Relaxed crystal structures

NaScSnO4 (Pmc21), relaxed in r2SCAN:
{"group": "Pmc2_1", "cell": {"a": 3.141, "b": 11.18, "c": 9.496}, "sites": [["Na", "2a", 0, 0.1064, 0], ["Na", "2b", 0.5, 0.3966, 0.4868], ["Sc", "2a", 0, 0.1373, 0.6773], ["Sc", "2a", 0, 0.3537, 0.1684], ["Sn", "2b", 0.5, 0.1418, 0.332], ["Sn", "2b", 0.5, 0.3654, 0.8091], ["O", "2a", 0, 0.0308, 0.276], ["O", "2a", 0, 0.2616, 0.3715], ["O", "2a", 0, 0.3312, 0.6678], ["O", "2a", 0, 0.401, 0.9508], ["O", "2b", 0.5, 0.0897, 0.5394], ["O", "2b", 0.5, 0.182, 0.8195], ["O", "2b", 0.5, 0.2285, 0.138], ["O", "2b", 0.5, 0.462, 0.2371]]}

NaScTiO4 (Pmc21), relaxed in r2SCAN:
{"group": "Pmc2_1", "cell": {"a": 3.04, "b": 10.897, "c": 9.283}, "sites": [["Na", "2a", 0, 0.1004, 0], ["Na", "2b", 0.5, 0.4017, 0.4883], ["Sc", "2a", 0, 0.1424, 0.6727], ["Sc", "2a", 0, 0.3517, 0.1703], ["Ti", "2b", 0.5, 0.1399, 0.3292], ["Ti", "2b", 0.5, 0.3645, 0.8096], ["O", "2a", 0, 0.0327, 0.2774], ["O", "2a", 0, 0.2559, 0.3726], ["O", "2a", 0, 0.3352, 0.6726], ["O", "2a", 0, 0.398, 0.9463], ["O", "2b", 0.5, 0.0895, 0.5324], ["O", "2b", 0.5, 0.1897, 0.8202], ["O", "2b", 0.5, 0.2214, 0.1433], ["O", "2b", 0.5, 0.467, 0.2365]]}

NaPbScO4 (Pmc21), relaxed in r2SCAN:
{"group": "Pmc2_1", "cell": {"a": 3.234, "b": 11.405, "c": 9.669}, "sites": [["Na", "2a", 0, 0.109, 0], ["Na", "2b", 0.5, 0.398, 0.4878], ["Sc", "2a", 0, 0.1362, 0.6768], ["Sc", "2a", 0, 0.3571, 0.1674], ["Pb", "2b", 0.5, 0.144, 0.33], ["Pb", "2b", 0.5, 0.3637, 0.8117], ["O", "2a", 0, 0.029, 0.2692], ["O", "2a", 0, 0.2706, 0.3676], ["O", "2a", 0, 0.3242, 0.6633], ["O", "2a", 0, 0.4091, 0.9572], ["O", "2b", 0.5, 0.0914, 0.5444], ["O", "2b", 0.5, 0.1747, 0.8187], ["O", "2b", 0.5, 0.2358, 0.1305], ["O", "2b", 0.5, 0.461, 0.23]]}

NaScZrO4 (Pmc21), relaxed in r2SCAN:
{"group": "Pmc2_1", "cell": {"a": 3.192, "b": 11.227, "c": 9.517}, "sites": [["Na", "2a", 0, 0.1071, 0], ["Na", "2b", 0.5, 0.3971, 0.4902], ["Sc", "2a", 0, 0.1375, 0.6746], ["Sc", "2a", 0, 0.359, 0.1685], ["Zr", "2b", 0.5, 0.1434, 0.3246], ["Zr", "2b", 0.5, 0.3613, 0.8152], ["O", "2a", 0, 0.0351, 0.2636], ["O", "2a", 0, 0.2651, 0.3645], ["O", "2a", 0, 0.3256, 0.6731], ["O", "2a", 0, 0.4055, 0.9521], ["O", "2b", 0.5, 0.0947, 0.5363], ["O", "2b", 0.5, 0.1769, 0.8174], ["O", "2b", 0.5, 0.2354, 0.1323], ["O", "2b", 0.5, 0.4685, 0.2278]]}

NaScHfO4 (Pmc21), relaxed in r2SCAN:
{"group": "Pmc2_1", "cell": {"a": 3.168, "b": 11.209, "c": 9.507}, "sites": [["Na", "2a", 0, 0.1068, 0], ["Na", "2b", 0.5, 0.3969, 0.489], ["Sc", "2a", 0, 0.1376, 0.6757], ["Sc", "2a", 0, 0.357, 0.1684], ["Hf", "2b", 0.5, 0.1428, 0.3266], ["Hf", "2b", 0.5, 0.3625, 0.8133], ["O", "2a", 0, 0.0342, 0.2673], ["O", "2a", 0, 0.2637, 0.3662], ["O", "2a", 0, 0.3273, 0.6723], ["O", "2a", 0, 0.4032, 0.9511], ["O", "2b", 0.5, 0.0939, 0.5368], ["O", "2b", 0.5, 0.1788, 0.818], ["O", "2b", 0.5, 0.2329, 0.1345], ["O", "2b", 0.5, 0.4672, 0.2294]]}

NaGaZrO4 (Pmc21), relaxed in r2SCAN:
{"group": "Pmc2_1", "cell": {"a": 3.113, "b": 10.901, "c": 9.283}, "sites": [["Na", "2a", 0, 0.1048, 0], ["Na", "2b", 0.5, 0.4002, 0.4929], ["Ga", "2a", 0, 0.1332, 0.678], ["Ga", "2a", 0, 0.3652, 0.1632], ["Zr", "2b", 0.5, 0.1497, 0.3211], ["Zr", "2b", 0.5, 0.3563, 0.8193], ["O", "2a", 0, 0.0381, 0.2488], ["O", "2a", 0, 0.2752, 0.3565], ["O", "2a", 0, 0.3157, 0.6723], ["O", "2a", 0, 0.4131, 0.9561], ["O", "2b", 0.5, 0.1024, 0.5399], ["O", "2b", 0.5, 0.1651, 0.8178], ["O", "2b", 0.5, 0.2471, 0.1213], ["O", "2b", 0.5, 0.4714, 0.217]]}

NaScTiO4 (P21), no spin, relaxed in r2SCAN:
{"group": "P2_1", "cell": {"a": 10.897, "b": 9.289, "c": 3.056, "beta": 90.17}, "sites": [["Na", "2a", 0.1015, 0, 0.0015], ["Na", "2a", 0.4026, 0.4881, 0.4938], ["Sc", "2a", 0.142, 0.6727, 0.0028], ["Sc", "2a", 0.3519, 0.1708, -0.0008], ["Ti", "2a", 0.14, 0.3301, 0.5457], ["Ti", "2a", 0.3651, 0.8086, 0.556], ["O", "2a", 0.0321, 0.2774, -0.0015], ["O", "2a", 0.257, 0.3737, -0.0099], ["O", "2a", 0.3355, 0.6711, -0.0011], ["O", "2a", 0.3987, 0.9478, -0.0043], ["O", "2a", 0.0895, 0.5325, 0.5011], ["O", "2a", 0.1904, 0.8194, 0.5043], ["O", "2a", 0.2218, 0.1447, 0.4994], ["O", "2a", 0.4669, 0.2371, 0.4997]]}

NaAlTiO4 (Pmc21), relaxed in r2SCAN:
{"group": "Pmc2_1", "cell": {"a": 2.891, "b": 10.46, "c": 8.972}, "sites": [["Na", "2a", 0, 0.0998, 0], ["Na", "2b", 0.5, 0.4072, 0.4842], ["Al", "2a", 0, 0.1374, 0.6792], ["Al", "2a", 0, 0.3544, 0.1601], ["Ti", "2b", 0.5, 0.1482, 0.3259], ["Ti", "2b", 0.5, 0.3616, 0.8035], ["O", "2a", 0, 0.0334, 0.2625], ["O", "2a", 0, 0.2703, 0.3573], ["O", "2a", 0, 0.3213, 0.6643], ["O", "2a", 0, 0.4, 0.9489], ["O", "2b", 0.5, 0.1034, 0.5406], ["O", "2b", 0.5, 0.1764, 0.813], ["O", "2b", 0.5, 0.2374, 0.1308], ["O", "2b", 0.5, 0.4659, 0.2144]]}

NaAlTiO4 (Pmc21), relaxed in r2SCANh:
{"group": "Pmc2_1", "cell": {"a": 2.884, "b": 10.429, "c": 8.945}, "sites": [["Na", "2a", 0, 0.1, 0], ["Na", "2b", 0.5, 0.4072, 0.4845], ["Al", "2a", 0, 0.1372, 0.6793], ["Al", "2a", 0, 0.3546, 0.1604], ["Ti", "2b", 0.5, 0.1483, 0.3259], ["Ti", "2b", 0.5, 0.3614, 0.8037], ["O", "2a", 0, 0.0336, 0.2627], ["O", "2a", 0, 0.2701, 0.3575], ["O", "2a", 0, 0.3213, 0.6647], ["O", "2a", 0, 0.3998, 0.9487], ["O", "2b", 0.5, 0.1033, 0.5405], ["O", "2b", 0.5, 0.1765, 0.8131], ["O", "2b", 0.5, 0.2373, 0.1311], ["O", "2b", 0.5, 0.466, 0.2146]]}
